Relaxed point defects in BeTe (P63mc)

Each is one defect in a periodic cell, named by the atoms that it adds and removes. Nearby atoms may have rearranged, and its site needn't be the most stable one. Unless it was free, the lattice is the bulk crystal's, which may come from another functional.

One Te vacancy (Be24Te23, charge +2), relaxed in r2SCAN:
47
Lattice="7.9734 0 -6.5813 -3.9867 6.9052 -6.5813 3.9867 6.9052 6.5813" pbc="T T T"
Be 3.999 4.589 -9.833
Be 1.55 7.804 -9.708
Te 3.971 4.601 -7.401
Te 1.964 8.038 -7.399
Te 5.99 8.044 -7.403
Be 1.974 5.725 -6.565
Be 5.95 5.735 -6.581
Be 3.976 9.201 -6.637
Be 5.99 12.646 -6.58
Te 3.991 9.215 -4.173
Te 3.983 2.335 -4.143
Te -2.003 5.74 -4.139
Te 1.996 5.756 -4.117
Te 5.959 5.76 -4.135
Te 0.019 9.246 -4.135
Te 7.977 9.209 -4.12
Te 6.01 12.644 -4.135
Be 0.019 4.605 -3.299
Be 3.979 4.619 -3.254
Be 2.024 8.06 -3.295
Be 5.975 8.086 -3.292
Be 0.025 11.528 -3.252
Be 3.984 11.493 -3.292
Be 7.981 5.125 -3.124
Be -1.541 7.81 -3.128
Te 2.012 1.128 -0.82
Te -0.007 4.635 -0.82
Te 3.981 4.598 -0.825
Te 7.961 4.621 -0.82
Te 9.926 8.038 -0.827
Te 1.985 8.054 -0.841
Te 5.962 8.057 -0.837
Te -0.01 11.505 -0.821
Te 3.978 11.495 -0.837
Be -0.013 2.297 -0.59
Be 3.972 2.32 0.003
Be 2.005 5.761 -0.019
Be 5.949 5.768 0.014
Be 0.011 9.211 0.013
Be 3.972 9.199 -0.013
Be 7.94 9.211 -0.018
Be 1.987 12.63 -0.017
Te 2.03 5.754 2.437
Te 5.988 5.757 2.46
Te 3.995 9.212 2.454
Be 1.997 8.071 3.277
Be 5.979 8.051 3.283

One Te vacancy (Be24Te23, charge +1, atomic moments summing to 0.3 μB), relaxed in r2SCAN:
47
Lattice="7.9734 0 -6.5813 -3.9867 6.9052 -6.5813 3.9867 6.9052 6.5813" pbc="T T T"
Be 3.999 4.598 -9.856
Be 1.829 7.96 -9.805
Te 3.966 4.596 -7.41
Te 1.99 8.057 -7.422
Te 5.968 8.057 -7.421
Be 1.979 5.747 -6.578
Be 5.95 5.745 -6.59
Be 3.977 9.203 -6.592
Be 7.967 9.207 -6.577
Be 5.981 12.643 -6.582
Te 4.012 2.323 -4.126
Te 5.984 5.744 -4.14
Te -2.003 5.768 -4.132
Te 1.991 5.756 -4.121
Te -0.012 9.23 -4.133
Te 3.983 9.224 -4.137
Te 7.975 9.204 -4.119
Te 6.012 12.67 -4.131
Be 2.002 1.153 -3.296
Be 0.007 4.602 -3.295
Be 3.989 4.618 -3.276
Be 1.993 8.059 -3.295
Be 5.976 8.068 -3.296
Be 0.016 11.519 -3.273
Be 3.994 11.513 -3.293
Be 7.98 4.833 -3.209
Be -1.813 7.962 -3.219
Te 1.995 1.141 -0.818
Te -0.009 4.613 -0.812
Te 3.984 4.598 -0.831
Te 7.963 4.6 -0.836
Te 9.948 8.044 -0.817
Te 1.975 8.051 -0.84
Te 5.969 8.06 -0.841
Te -0.004 11.507 -0.826
Te 3.985 11.496 -0.838
Be -0.013 2.297 -0.284
Be 3.98 2.307 -0.003
Be 1.998 5.753 -0.012
Be 5.963 5.762 0
Be 3.971 9.195 -0.007
Be 7.954 9.205 -0.002
Be 1.993 12.64 -0.008
Te 2.006 5.737 2.445
Te 5.984 5.757 2.453
Te 3.999 9.203 2.453
Be 1.995 8.054 3.283

One Te vacancy (Be24Te23, charge -1, atomic moments summing to 0.4 μB), loosely relaxed in r2SCAN:
47
Lattice="7.9734 0 -6.5813 -3.9867 6.9052 -6.5813 3.9867 6.9052 6.5813" pbc="T T T"
Be 5.352 8.439 -10.005
Be 2.3 8.215 -9.803
Te 3.972 4.593 -7.425
Te 2.013 8.084 -7.365
Te 5.913 8.085 -7.433
Be 4.023 2.294 -6.565
Be -2.022 5.786 -6.568
Be 1.996 5.768 -6.576
Be 5.957 5.769 -6.599
Be 7.929 9.205 -6.6
Be 3.993 9.234 -6.489
Te 4.126 2.302 -4.103
Te 6.085 5.593 -4.147
Te 1.996 5.774 -4.124
Te -2.095 5.922 -4.123
Te -0.144 9.229 -4.116
Te 4.004 9.209 -4.059
Te 7.979 9.189 -4.127
Te 6.035 12.761 -4.106
Be 8.019 3.783 -3.586
Be 2.054 1.172 -3.295
Be 4.015 4.612 -3.316
Be -0.051 4.683 -3.321
Be 6.031 7.96 -3.28
Be 9.965 7.986 -3.271
Be 1.916 8.085 -3.282
Be 7.975 11.512 -3.31
Be 4.029 11.551 -3.266
Te -0.009 4.64 -0.873
Te 3.988 4.61 -0.852
Te 7.989 4.55 -0.889
Te 1.993 1.185 -0.837
Te 6.006 8.035 -0.817
Te 1.972 8.061 -0.823
Te 10.029 8.084 -0.784
Te -0.001 11.519 -0.841
Te 3.979 11.531 -0.81
Be 3.981 2.319 0.016
Be 6.016 5.709 -0.023
Be 1.991 5.751 0.002
Be 9.949 5.75 -0.004
Be 3.988 9.203 -0.005
Be 0.084 2.409 0.136
Te 1.941 5.629 2.451
Te 6.009 5.76 2.45
Te 3.995 9.213 2.455
Be 3.994 4.612 3.262

One Te vacancy (Be24Te23, charge -3, atomic moments summing to 0.4 μB), loosely relaxed in r2SCAN:
47
Lattice="7.9734 0 -6.5813 -3.9867 6.9052 -6.5813 3.9867 6.9052 6.5813" pbc="T T T"
Be 4.206 8.154 -10.944
Be 4.003 4.613 -9.878
Be 2.321 8.175 -9.804
Te 4.011 4.623 -7.398
Te 2.069 8.093 -7.353
Te 5.991 8.095 -7.403
Be 4.063 2.315 -6.561
Be 7.945 9.205 -6.552
Be -2.022 5.79 -6.549
Be 2.026 5.8 -6.541
Be 5.994 5.844 -6.546
Be 4.084 9.246 -6.482
Be 0.093 9.252 -6.507
Be 5.956 12.665 -6.527
Be 8.064 2.337 -6.299
Be 7.325 3.052 -4.201
Te 4.124 2.324 -4.092
Te 6.082 5.575 -4.125
Te 2.01 5.825 -4.083
Te -2.139 5.985 -4.132
Te 8.042 9.193 -4.081
Te 0.054 9.28 -4.103
Te 5.996 12.702 -4.052
Te 4.104 9.19 -4.03
Be 4.023 4.648 -3.287
Be -0.036 4.763 -3.255
Be 6.094 7.954 -3.252
Be 2.022 8.162 -3.279
Be 2.078 1.21 -3.246
Be 4.038 11.518 -3.23
Te 2.051 1.215 -0.798
Te 0.026 4.647 -0.807
Te 4.035 4.639 -0.82
Te 8.018 4.587 -0.8
Te 6.043 8.044 -0.778
Te 2.021 8.103 -0.805
Te 10.046 8.084 -0.802
Te 0.003 11.532 -0.816
Te 4.008 11.546 -0.767
Be 4.028 9.224 0.036
Be 6.083 5.714 0.06
Be 2.05 5.801 0.054
Te 2.053 5.768 2.464
Te 6.052 5.807 2.52
Te 4.049 9.301 2.495
Be 4.029 4.648 3.269
Be 2.088 8.023 3.298

One interstitial Te atom (Be24Te25, charge -2), loosely relaxed in r2SCAN:
49
Lattice="7.9734 0 -6.5813 -3.9867 6.9052 -6.5813 3.9867 6.9052 6.5813" pbc="T T T"
Te 3.979 6.865 -10.588
Te 3.984 4.573 -7.459
Te 1.973 8.04 -7.461
Te 5.982 8.059 -7.463
Be 2.005 5.705 -6.656
Be 5.998 5.772 -6.674
Be 3.942 9.191 -6.663
Be 3.99 2.306 -6.554
Be 0.005 9.188 -6.557
Be 7.943 9.206 -6.559
Be 7.988 2.417 -6.487
Be -1.9 5.686 -6.478
Be 5.853 12.604 -6.476
Te 7.996 2.996 -4.16
Te -1.3 5.484 -4.18
Te 2.228 5.685 -4.176
Te 5.984 5.944 -4.188
Te 3.845 9.062 -4.186
Te 5.345 12.304 -4.152
Te 4.092 2.263 -4.103
Te -0.067 9.176 -4.104
Te 7.973 9.314 -4.105
Be 6.299 1.474 -3.311
Be 0.481 4.415 -3.275
Be 4.169 4.593 -3.316
Be 7.962 5.087 -3.28
Be -1.881 7.673 -3.317
Be 1.93 7.949 -3.318
Be 5.94 8.181 -3.315
Be 3.565 11.21 -3.276
Be 7.482 11.585 -3.292
Be 2.107 1.042 -3.217
Te 0.084 4.636 -0.879
Te 7.896 4.644 -0.881
Te 3.964 11.406 -0.876
Te 1.999 1.112 -0.757
Te 3.982 4.597 -0.839
Te 5.978 8.046 -0.833
Te 1.981 8.053 -0.835
Te 9.991 8.08 -0.751
Te -0.05 11.522 -0.744
Be 5.934 5.741 0.033
Be 2.006 5.784 0.038
Be 3.994 9.168 0.036
Te 5.79 5.682 2.491
Te 2.03 5.98 2.5
Te 4.156 9.117 2.494
Be 3.842 4.588 3.372
Be 2.061 8.228 3.369

One interstitial Te atom (Be24Te25, charge -1, atomic moments summing to 0.6 μB), loosely relaxed in r2SCAN:
49
Lattice="7.9734 0 -6.5813 -3.9867 6.9052 -6.5813 3.9867 6.9052 6.5813" pbc="T T T"
Te 4.239 6.526 -10.56
Be 2.208 7.958 -9.901
Be 5.936 8.171 -9.906
Te 5.968 8.076 -7.455
Te 3.947 4.523 -7.38
Te 1.968 7.985 -7.429
Be 5.955 5.77 -6.663
Be 1.972 5.682 -6.573
Be 0.005 9.203 -6.555
Be 3.936 9.176 -6.641
Be 7.94 9.21 -6.574
Be 7.97 2.373 -6.516
Be 5.875 12.603 -6.517
Te -0.987 5.971 -4.439
Te 6.001 5.875 -4.177
Te 3.905 9.118 -4.173
Te 4.088 2.259 -4.082
Te 7.977 2.757 -4.118
Te 2.243 5.666 -4.1
Te 7.977 9.246 -4.116
Te 0.025 9.34 -4.094
Te 5.445 12.433 -4.12
Be 2.052 1.171 -3.26
Be 4.187 4.555 -3.275
Be 7.969 4.913 -3.282
Be 1.967 7.994 -3.303
Be 5.964 8.124 -3.299
Be 3.61 11.31 -3.291
Be 0.317 4.474 -3.243
Be 10.001 8.16 -3.216
Be 7.478 11.394 -3.184
Te 0.008 4.625 -0.852
Te 7.891 4.616 -0.856
Te 3.957 11.404 -0.908
Te 1.976 1.176 -0.817
Te 3.985 4.594 -0.828
Te 1.961 8.04 -0.833
Te 5.959 8.041 -0.828
Te 9.971 8.043 -0.752
Te -0.04 11.525 -0.765
Be 1.983 5.76 0.018
Be 5.927 5.752 0.034
Be 3.958 9.167 0.014
Be 2.049 12.644 -0.032
Be 7.958 9.168 0.064
Te 5.826 5.797 2.487
Te 2.002 5.91 2.482
Te 4.049 9.184 2.468
Be 3.904 4.69 3.356

Te in place of one Be atom (Be23Te25, charge +1, atomic moments summing to 0.6 μB), loosely relaxed in r2SCAN:
48
Lattice="7.9734 0 -6.5813 -3.9867 6.9052 -6.5813 3.9867 6.9052 6.5813" pbc="T T T"
Be 3.998 4.647 -9.892
Be 1.964 8.06 -9.811
Te 3.993 4.623 -7.436
Te 2.023 8.028 -7.367
Te 6.005 8.069 -7.369
Be 1.992 5.722 -6.575
Be 5.963 5.775 -6.557
Be 4.004 9.175 -6.553
Be 5.909 12.598 -6.578
Be 0.114 9.263 -6.534
Te 7.965 1.759 -6.447
Te 4.031 2.34 -4.184
Te -1.989 5.793 -4.162
Te 7.949 9.266 -4.166
Te 2.014 5.78 -4.133
Te 5.986 5.786 -4.113
Te 0.012 9.237 -4.106
Te 3.993 9.229 -4.117
Te 5.984 12.706 -4.135
Te 8.005 2.385 -3.703
Be 3.996 4.624 -3.3
Be 0.009 4.659 -3.333
Be 2.01 8.08 -3.287
Be 5.977 8.091 -3.293
Be 4.002 11.523 -3.294
Be 7.984 4.746 -3.22
Be -1.915 8.044 -3.22
Te 2.432 0.976 -1.011
Te 9.507 7.854 -1.047
Te 3.971 4.603 -0.851
Te -0.013 4.804 -0.917
Te -0.013 11.557 -0.851
Te 7.913 4.556 -0.78
Te 5.876 8.043 -0.831
Te 1.984 8.085 -0.834
Te 4.026 11.428 -0.833
Be 5.938 5.748 -0.002
Be 1.997 5.78 -0.031
Be 0.002 9.249 -0.019
Be 3.951 9.182 0.043
Be 7.825 9.255 -0.029
Be 2.059 12.579 -0.028
Te 2.002 5.755 2.407
Te 5.986 5.758 2.433
Te 3.99 9.222 2.508
Be 1.946 8.061 3.156
Be 6.041 8.066 3.171
Be 3.995 4.64 3.287

Be in place of one Te atom (Be25Te23, charge +2), relaxed in r2SCAN:
48
Lattice="7.9734 0 -6.5813 -3.9867 6.9052 -6.5813 3.9867 6.9052 6.5813" pbc="T T T"
Be 4 4.586 -9.854
Be 1.947 7.987 -9.851
Te 3.974 4.589 -7.419
Te 2.011 8.05 -7.442
Te 6 8.051 -7.403
Be 1.986 5.736 -6.592
Be 5.959 5.739 -6.629
Be 0.007 9.198 -6.598
Be 3.987 9.196 -6.596
Be 5.991 12.626 -6.596
Be 7.904 2.33 -6.525
Be 6.547 3.137 -4.47
Te 5.973 5.706 -4.155
Te 4.03 2.331 -4.142
Te -1.974 5.714 -4.113
Te 1.984 5.762 -4.12
Te 0.047 9.225 -4.142
Te 4.019 9.202 -4.141
Te 8.013 9.189 -4.117
Te 6.028 12.672 -4.147
Be 0.029 4.548 -3.281
Be 3.945 4.634 -3.251
Be 8.014 4.648 -3.273
Be 2.037 8.054 -3.27
Be 0.039 11.502 -3.256
Be 4.022 11.501 -3.283
Be 6.019 8.139 -3.247
Be -1.572 7.827 -3.144
Te 7.974 4.571 -0.864
Te 0 4.589 -0.791
Te 3.99 4.594 -0.821
Te 2.003 8.033 -0.821
Te 5.972 8.031 -0.828
Te 9.966 8.041 -0.79
Te 0.016 11.496 -0.818
Te 3.995 11.492 -0.836
Te 1.948 1.155 -0.716
Be 2.004 5.742 0.011
Be 5.983 5.733 0.003
Be 0.031 9.201 0.009
Be 3.988 9.19 0.001
Be 7.952 9.191 -0.046
Be 2.012 12.631 0.008
Te 2.022 5.704 2.463
Te 6.015 5.749 2.47
Te 4.027 9.16 2.468
Be 2.01 8.026 3.308
Be 5.905 7.981 3.41

Be in place of one Te atom (Be25Te23, charge +4), loosely relaxed in r2SCAN:
48
Lattice="7.9734 0 -6.5813 -3.9867 6.9052 -6.5813 3.9867 6.9052 6.5813" pbc="T T T"
Be 1.735 7.742 -9.647
Te 3.962 4.594 -7.398
Te 6.029 8.04 -7.381
Te 2.023 8.009 -7.346
Be 6.057 5.775 -6.609
Be 4.025 9.172 -6.587
Be 1.94 5.725 -6.486
Be 0.034 9.182 -6.534
Be 6.056 12.589 -6.537
Be 5.027 3.999 -5.366
Te 4.065 2.247 -4.075
Te -1.923 5.711 -4.124
Te 2.039 5.719 -4.063
Te 6.054 5.725 -4.067
Te 0.061 9.212 -4.101
Te 4.015 9.197 -4.135
Te 8.04 9.151 -4.1
Te 6.086 12.589 -4.088
Be 0.061 4.556 -3.267
Be 2.058 8.037 -3.252
Be 8.098 11.437 -3.345
Be 5.999 8.222 -3.231
Be 0.089 11.484 -3.217
Be 4.039 11.472 -3.247
Be 3.975 4.61 -3.14
Be 8.12 5.004 -3.07
Be -1.511 7.79 -3.109
Te 2.066 1.095 -0.797
Te 0.053 4.594 -0.787
Te 4.032 4.559 -0.757
Te 8.025 4.578 -0.774
Te 2.031 8.024 -0.815
Te 5.983 8.014 -0.813
Te 9.99 7.982 -0.798
Te 0.046 11.464 -0.792
Te 4.019 11.457 -0.805
Be 0.045 2.257 -0.537
Be 7.976 9.086 -0.051
Be 6.017 5.718 0.041
Be 2.056 5.75 0.02
Be 0.069 9.178 0.028
Be 3.996 9.171 0.019
Be 2.033 12.593 0
Te 2.103 5.711 2.467
Te 6.052 5.72 2.479
Te 4.023 9.184 2.474
Be 5.874 7.95 3.349
Be 2.051 8.015 3.3

Be in place of one Te atom (Be25Te23, charge -4), loosely relaxed in r2SCAN:
48
Lattice="7.9734 0 -6.5813 -3.9867 6.9052 -6.5813 3.9867 6.9052 6.5813" pbc="T T T"
Be 2.764 8.478 -9.712
Be 5.116 8.464 -9.662
Te 3.969 4.598 -7.44
Te 2.002 8.082 -7.37
Te 5.902 8.062 -7.357
Be 3.987 2.299 -6.555
Be -2.039 5.788 -6.554
Be 1.988 5.774 -6.58
Be 7.916 9.208 -6.583
Be 7.933 2.28 -6.528
Be 5.964 5.747 -6.535
Be -0.018 9.205 -6.54
Be 5.95 12.652 -6.545
Be 3.953 9.19 -6.42
Be 7.988 2.286 -4.501
Te 4.029 2.315 -4.133
Te 6.019 5.72 -4.103
Te -2.019 5.823 -4.127
Te 1.977 5.784 -4.13
Te -0.009 9.239 -4.115
Te 7.973 9.195 -4.13
Te 5.995 12.715 -4.104
Te 3.994 9.217 -4.023
Be 3.999 4.614 -3.36
Be 7.977 11.529 -3.355
Be 2.05 1.198 -3.339
Be -0.057 4.654 -3.327
Be 5.98 8.001 -3.309
Be 1.962 8.111 -3.317
Be 4.046 11.547 -3.303
Be 7.918 3.619 -3.086
Te 1.974 1.174 -0.884
Te -0.037 4.589 -0.869
Te 3.965 4.599 -0.865
Te 9.94 8.033 -0.892
Te -0.028 11.509 -0.86
Te 7.956 4.535 -0.778
Te 5.97 8.039 -0.828
Te 1.948 8.051 -0.839
Te 3.966 11.527 -0.821
Be 1.964 5.728 0.022
Be 5.968 5.716 -0.001
Be 3.957 9.201 -0.002
Te 1.989 5.736 2.436
Te 3.987 9.231 2.441
Te 6.011 5.774 2.451
Be 3.989 4.626 3.22
Be 2.01 8.006 3.233

Be in place of one Te atom (Be25Te23, charge +3, atomic moments summing to 0.4 μB), loosely relaxed in r2SCAN:
48
Lattice="7.9734 0 -6.5813 -3.9867 6.9052 -6.5813 3.9867 6.9052 6.5813" pbc="T T T"
Be 4.073 4.558 -9.826
Be 1.655 7.797 -9.663
Te 6.002 8.05 -7.372
Te 4.031 4.559 -7.348
Te 2 8.006 -7.343
Be -1.962 5.727 -6.564
Be 3.993 9.185 -6.567
Be 1.967 5.716 -6.47
Be 6.022 5.794 -6.518
Be 0.003 9.189 -6.521
Be 6.024 12.578 -6.494
Be 6.041 3.307 -6.212
Te 4.051 2.31 -4.085
Te -1.962 5.732 -4.112
Te 2.032 5.742 -4.053
Te 6 5.736 -4.076
Te 0.046 9.232 -4.084
Te 4.016 9.201 -4.115
Te 8.006 9.194 -4.097
Te 6.06 12.618 -4.067
Be 0.036 4.576 -3.32
Be 6.005 8.095 -3.267
Be 1.975 1.125 -3.226
Be 4.008 4.604 -3.197
Be 2.045 8.051 -3.246
Be 0.068 11.51 -3.206
Be 4.02 11.48 -3.243
Be 8.027 5.053 -3.081
Be -1.535 7.81 -3.1
Te 9.956 7.981 -0.862
Te 0.021 4.604 -0.839
Te 4.009 4.564 -0.772
Te 7.99 4.6 -0.766
Te 2.006 8.028 -0.799
Te 5.964 8.017 -0.817
Te 0.03 11.486 -0.776
Te 4.016 11.473 -0.795
Te 1.992 1.143 -0.746
Be -0.011 2.279 -0.125
Be 7.915 9.099 0.033
Be 0.04 9.191 0.042
Be 3.989 9.181 0.032
Be 2.05 5.75 0.051
Be 5.978 5.737 0.074
Te 2.064 5.716 2.482
Te 6.029 5.751 2.517
Te 4.023 9.19 2.48
Be 2.022 8.05 3.236

Be in place of one Te atom (Be25Te23, charge -3, atomic moments summing to 0.4 μB), loosely relaxed in r2SCAN:
48
Lattice="7.9734 0 -6.5813 -3.9867 6.9052 -6.5813 3.9867 6.9052 6.5813" pbc="T T T"
Be 5.53 8.106 -9.871
Be 3.424 8.894 -9.493
Te 2.057 8.116 -7.453
Te 3.956 4.581 -7.438
Te 5.934 8.024 -7.36
Be 5.955 5.72 -6.557
Be 1.994 5.796 -6.626
Be -0.021 9.177 -6.596
Be 7.922 9.175 -6.562
Be 3.963 2.289 -6.541
Be 8.013 2.312 -6.462
Be 3.975 9.211 -6.459
Be 5.928 12.646 -6.518
Be 8.394 2.561 -4.451
Te 1.938 5.781 -4.158
Te 3.989 2.294 -4.139
Te 5.932 5.702 -4.1
Te -2.073 5.763 -4.14
Te -0.137 9.158 -4.122
Te 7.943 9.158 -4.109
Te 5.957 12.672 -4.109
Te 3.943 9.191 -4.041
Be 7.784 4.205 -3.269
Be -0.074 4.632 -3.339
Be 3.908 4.561 -3.345
Be 5.945 7.996 -3.283
Be 9.932 7.98 -3.266
Be 1.906 8.074 -3.3
Be 4.005 11.519 -3.313
Be 7.898 11.484 -3.339
Te 1.976 1.137 -0.903
Te -0.051 4.581 -0.893
Te 3.922 4.584 -0.849
Te 7.924 4.59 -0.777
Te 1.942 8.029 -0.824
Te 5.945 8.029 -0.82
Te 9.969 8.047 -0.809
Te -0.055 11.482 -0.846
Te 3.955 11.521 -0.833
Be 1.913 5.704 0.023
Be 5.925 5.714 0.018
Be 3.944 9.196 0.004
Be 1.933 12.67 -0.011
Te 1.868 5.661 2.48
Te 5.928 5.732 2.463
Te 3.928 9.185 2.452
Be 5.998 8.078 3.23
Be 3.906 4.558 3.258
